Relaxed crystal structures

GeS4 (I41/amd), relaxed in r2SCAN+rVV10:
{"group": "I4_1/amd", "origin": 2, "cell": {"a": 9.772, "c": 5.581}, "sites": [["Ge", "4a", 0, 0.75, 0.125], ["S", "16h", 0, 0.0763, 0.1315]]}

GeS4 (P-4), relaxed in r2SCAN+rVV10:
{"group": "P-4", "cell": {"a": 4.844, "c": 4.893}, "sites": [["Ge", "1a", 0, 0, 0], ["S", "4h", 0.3628, 0.161, 0.2473]]}

GeS4 (I-4c2), relaxed in r2SCAN+rVV10:
{"group": "I-4c2", "cell": {"a": 7.787, "c": 8.36}, "sites": [["Ge", "4b", 0, 0, 0], ["S", "16i", 0.0849, 0.2151, 0.1622]]}

GeS4 (C2), relaxed in r2SCAN+rVV10:
{"group": "C2", "cell": {"a": 10.787, "b": 5.401, "c": 8.583, "beta": 90.7}, "sites": [["Ge", "4c", 0.8432, 0, 0.0644], ["S", "2a", 0, 0.7527, 0], ["S", "4c", 0.6906, 0.7495, 0.1379], ["S", "4c", 0.8819, 0.2346, 0.2756], ["S", "4c", 0.85, 0.0066, 0.4612], ["S", "2b", 0, 0.7776, 0.5]]}

GeS4 (C2), relaxed in r2SCAN+rVV10:
{"group": "C2", "cell": {"a": 10.796, "b": 5.393, "c": 59.743, "beta": 90.74}, "sites": [["Ge", "4c", 0.8442, 0.002, 0.0099], ["Ge", "4c", 0.5937, 0.0021, 0.0889], ["Ge", "4c", 0.9054, 0.0021, 0.069], ["Ge", "4c", 0.343, 0.0016, 0.1678], ["Ge", "4c", 0.6546, 0.0019, 0.148], ["Ge", "4c", 0.0953, 0.0048, 0.2461], ["Ge", "4c", 0.4064, 0, 0.2269], ["S", "2a", 0, 0.7571, 0], ["S", "4c", 0.6892, 0.752, 0.0191], ["S", "4c", 0.8748, 0.2469, 0.0395], ["S", "4c", 0.7495, 0.7572, 0.079], ["S", "4c", 0.4387, 0.7521, 0.0981], ["S", "4c", 0.0604, 0.7521, 0.0598], ["S", "4c", 0.6243, 0.2469, 0.1184], ["S", "4c", 0.4986, 0.7568, 0.1578], ["S", "4c", 0.1881, 0.7514, 0.1771], ["S", "4c", 0.8096, 0.7517, 0.1388], ["S", "4c", 0.3735, 0.2456, 0.1974], ["S", "4c", 0.2514, 0.7551, 0.2372], ["S", "4c", 0.9431, 0.7474, 0.2559], ["S", "4c", 0.561, 0.7523, 0.217], ["S", "4c", 0.1296, 0.2208, 0.2777], ["S", "4c", 0.1449, -0.0758, 0.2994], ["S", "4c", 0.3248, 0.8048, 0.2997], ["S", "4c", 0.4209, 0.04, 0.321], ["S", "4c", 0.4165, -0.0985, 0.353], ["S", "4c", 0.5695, 0.6751, 0.3563], ["S", "4c", 0.7129, -0.0776, 0.3615], ["S", "4c", 0.7297, -0.0258, 0.3957], ["S", "4c", 0.8743, 0.7473, 0.4056], ["S", "4c", 1.0186, -0.0032, 0.4115], ["S", "4c", 0.0428, -0.0005, 0.4456], ["S", "4c", 0.1898, 0.7566, 0.4515], ["S", "4c", 0.3334, -0.0055, 0.4598], ["S", "4c", 0.3533, -0.0263, 0.4942], ["S", "2b", 0, 0.234, 0.5]]}

GeS4 (Fdd2), relaxed in r2SCAN+rVV10:
{"group": "Fdd2", "cell": {"a": 15.271, "b": 15.316, "c": 19.101}, "sites": [["Ge", "16b", 0.1105, 0.0153, 0.0647], ["Ge", "16b", 0.0184, 0.8889, 0.9374], ["S", "16b", 0.2369, 0.0208, 0.1207], ["S", "8a", 0, 0, 0.14], ["S", "8a", 0, 0, 0.8645], ["S", "16b", 0.1416, 0.8992, -0.0013], ["S", "16b", 0.0956, 0.1393, 0.0059], ["S", "16b", 0.0486, 0.0467, 0.6774], ["S", "16b", 0.0148, 0.1455, 0.61], ["S", "16b", 0.0788, 0.1232, 0.5171], ["S", "16b", 0.9917, 0.0665, 0.4484]]}

GeS4 (P21), relaxed in r2SCAN+rVV10:
{"group": "P2_1", "cell": {"a": 6.697, "b": 15.952, "c": 10.613, "beta": 110.96}, "sites": [["Ge", "2a", 0.3314, 0.1531, 0.9656], ["Ge", "2a", 0.1941, 0.3499, 0.0278], ["Ge", "2a", 0.8132, 0.5002, 0.9444], ["Ge", "2a", 0.692, 0.3094, 0.0319], ["S", "2a", 0.665, 0.1753, 0.9743], ["S", "2a", 0.2001, 0.0355, 0.8549], ["S", "2a", 0.3128, 0.1186, 0.1655], ["S", "2a", 0.1143, 0.2582, 0.8599], ["S", "2a", 0.5223, 0.3322, 0.175], ["S", "2a", 1.0209, 0.3358, 0.1703], ["S", "2a", 0.5935, 0.3925, 0.8518], ["S", "2a", 0.1362, 0.4767, 0.9357], ["S", "2a", 0.9384, 0.1031, 0.3431], ["S", "2a", 0.0062, 0.2112, 0.4562], ["S", "2a", 0.0224, 1.0011, 0.4696], ["S", "2a", 0.2965, 0.2578, 0.4609], ["S", "2a", 0.3191, 0.9593, 0.4804], ["S", "2a", 0.5264, 0.2188, 0.6368], ["S", "2a", 0.5474, 1.0093, 0.6503], ["S", "2a", 0.6753, 0.1146, 0.5976]]}

GeS2 (P21/c), no spin, relaxed in r2SCAN+rVV10:
{"group": "P2_1/c", "cell": {"a": 6.719, "b": 16.122, "c": 11.444, "beta": 90.79}, "sites": [["Ge", "4e", 0.3424, 0.1527, 0.221], ["Ge", "4e", 0.1711, 0.1516, 0.7793], ["Ge", "4e", 0.84, 0.0025, 0.7045], ["Ge", "4e", 0.6734, 0.3075, 0.2761], ["S", "4e", 0.6686, 0.1772, 0.2133], ["S", "4e", 0.2787, 0.0364, 0.1221], ["S", "4e", 0.2274, 0.1129, 0.3947], ["S", "4e", 0.1707, 0.2559, 0.1367], ["S", "4e", 0.4269, 0.331, 0.4002], ["S", "4e", 0.9202, 0.3323, 0.4019], ["S", "4e", 0.6763, 0.3909, 0.122], ["S", "4e", 0.1668, 0.4743, 0.1994]]}

GeS4 (P1), relaxed in r2SCAN+rVV10:
{"group": "P1", "cell": {"a": 6.701, "b": 16.155, "c": 10.566, "alpha": 89.57, "beta": 110.09, "gamma": 90.16}, "sites": [["Ge", "1a", 0.332, 0.153, 0.966], ["Ge", "1a", 0.1971, 0.3475, 0.0346], ["Ge", "1a", 0.8248, 0.4993, 0.9539], ["Ge", "1a", 0.6949, 0.3082, 0.0394], ["Ge", "1a", 0.6717, 0.654, 0.0304], ["Ge", "1a", 0.7928, 0.8495, 0.9566], ["Ge", "1a", 0.1757, -0.0015, 0.0429], ["Ge", "1a", 0.292, 0.8067, 0.9566], ["S", "1a", 0.6673, 0.1764, 0.978], ["S", "1a", 0.2085, 0.039, 0.8479], ["S", "1a", 0.301, 0.1124, 0.1613], ["S", "1a", 0.1181, 0.2585, 0.8653], ["S", "1a", 0.5199, 0.3268, 0.1815], ["S", "1a", 0.0202, 0.3342, 0.1776], ["S", "1a", 0.6051, 0.3932, 0.8623], ["S", "1a", 0.1471, 0.474, 0.9458], ["S", "1a", 0.336, 0.6745, 0.0193], ["S", "1a", 0.7991, 0.5398, 0.1497], ["S", "1a", 0.7118, 0.6155, 0.8373], ["S", "1a", 0.871, 0.7623, 0.1301], ["S", "1a", 0.4636, 0.8352, 0.8153], ["S", "1a", 0.9648, 0.827, 0.8139], ["S", "1a", 0.3775, 0.8885, 0.136], ["S", "1a", 0.8446, 0.9768, 0.0387], ["S", "1a", 0.9225, 0.0802, 0.3369], ["S", "1a", -0.0332, 0.1878, 0.4466], ["S", "1a", 0.0452, -0.0187, 0.4628], ["S", "1a", 0.2514, 0.2413, 0.4595], ["S", "1a", 0.3523, 0.9618, 0.469], ["S", "1a", 0.4656, 0.2108, 0.6453], ["S", "1a", 0.5564, 0.0071, 0.6483], ["S", "1a", 0.6639, 0.1214, 0.6167], ["S", "1a", 0.1336, 0.5871, 0.6542], ["S", "1a", 0.0751, 0.6926, 0.5363], ["S", "1a", 0.1041, 0.4851, 0.5345], ["S", "1a", 0.3555, 0.7397, 0.5272], ["S", "1a", 0.4004, 0.4557, 0.5286], ["S", "1a", 0.3864, 0.705, 0.3487], ["S", "1a", 0.4249, 0.4993, 0.352], ["S", "1a", 0.5954, 0.6075, 0.3909]]}

GeS4 (P21/c), relaxed in r2SCAN+rVV10:
{"group": "P2_1/c", "cell": {"a": 6.721, "b": 15.913, "c": 21.129, "beta": 112.94}, "sites": [["Ge", "4e", 0.317, 0.8028, 0.2275], ["Ge", "4e", 0.1954, 0.9966, 0.2658], ["Ge", "4e", 0.8193, 0.1495, 0.2262], ["Ge", "4e", 0.6937, 0.9562, 0.2663], ["S", "4e", 0.6443, 0.8252, 0.2273], ["S", "4e", 0.1806, 0.6847, 0.1713], ["S", "4e", 0.312, 0.768, 0.3296], ["S", "4e", 0.0964, 0.9098, 0.1766], ["S", "4e", 0.5329, 0.9769, 0.3395], ["S", "4e", 0.0322, 0.9771, 0.3383], ["S", "4e", 0.5921, 0.0434, 0.1774], ["S", "4e", 0.1433, 0.1262, 0.2242], ["S", "4e", 0.9061, 0.7737, 0.4162], ["S", "4e", 0.0256, 0.8658, 0.4894], ["S", "4e", -0.0495, 0.6581, 0.463], ["S", "4e", 0.3346, 0.8957, 0.4993], ["S", "4e", 0.2182, 0.6033, 0.4557], ["S", "4e", 0.5482, 0.829, 0.5806], ["S", "4e", 0.4739, 0.6215, 0.5481], ["S", "4e", 0.6468, 0.7256, 0.5421]]}

GeS4 (P21/c), no spin, relaxed in r2SCAN+rVV10:
{"group": "P2_1/c", "cell": {"a": 6.679, "b": 16.052, "c": 20.812, "beta": 108.33}, "sites": [["Ge", "4e", 0.3377, 0.8111, 0.2338], ["Ge", "4e", 0.2141, 1.0062, 0.273], ["Ge", "4e", 0.836, 0.157, 0.2308], ["Ge", "4e", 0.7147, 0.9636, 0.2742], ["S", "4e", 0.6738, 0.832, 0.2396], ["S", "4e", 0.2116, 0.6983, 0.1723], ["S", "4e", 0.2849, 0.7706, 0.3302], ["S", "4e", 0.1425, 0.9207, 0.185], ["S", "4e", 0.5348, 0.9895, 0.3451], ["S", "4e", 0.036, 0.9835, 0.3454], ["S", "4e", 0.6362, 0.0471, 0.1846], ["S", "4e", 0.1659, 0.1346, 0.2314], ["S", "4e", 0.879, 0.7383, 0.4193], ["S", "4e", 0.9285, 0.8415, 0.481], ["S", "4e", 0.9445, 0.6326, 0.4782], ["S", "4e", 0.6452, 0.88, 0.4913], ["S", "4e", 0.6651, 0.5834, 0.4835], ["S", "4e", 0.611, 0.8298, 0.5776], ["S", "4e", 0.6187, 0.6229, 0.5716], ["S", "4e", 0.4248, 0.7253, 0.5508]]}

GeS4 (P21), relaxed in r2SCAN+rVV10:
{"group": "P2_1", "cell": {"a": 6.942, "b": 12.685, "c": 11.627, "beta": 106.32}, "sites": [["Ge", "2a", 0.1094, 0, 0.4812], ["Ge", "2a", 0.1331, 0.8151, 0.0407], ["Ge", "2a", 0.3664, 0.3168, 0.9582], ["Ge", "2a", 0.3898, 0.5001, 0.5178], ["S", "2a", 0.0374, 0.8873, 0.8576], ["S", "2a", 0.0294, 0.1195, 0.3339], ["S", "2a", 0.0606, 0.3589, 0.8421], ["S", "2a", 0.141, 0.6391, 0.0332], ["S", "2a", 0.1424, 0.3888, 0.5228], ["S", "2a", 0.1813, 0.7015, 0.6073], ["S", "2a", 0.2043, 0.0762, 0.6617], ["S", "2a", 0.2343, 0.3109, 0.2053], ["S", "2a", 0.3147, 0.5771, 0.3379], ["S", "2a", 0.3315, 0.6242, 0.9265], ["S", "2a", 0.344, 0.8932, 0.4472], ["S", "2a", 0.3785, 0.1407, 0.9656], ["S", "2a", 0.4264, 0.8886, 0.1364], ["S", "2a", 0.4311, 0.1686, 0.634], ["S", "2a", 0.4478, 0.62, 0.6649], ["S", "2a", 0.4417, 0.3897, 0.1404]]}
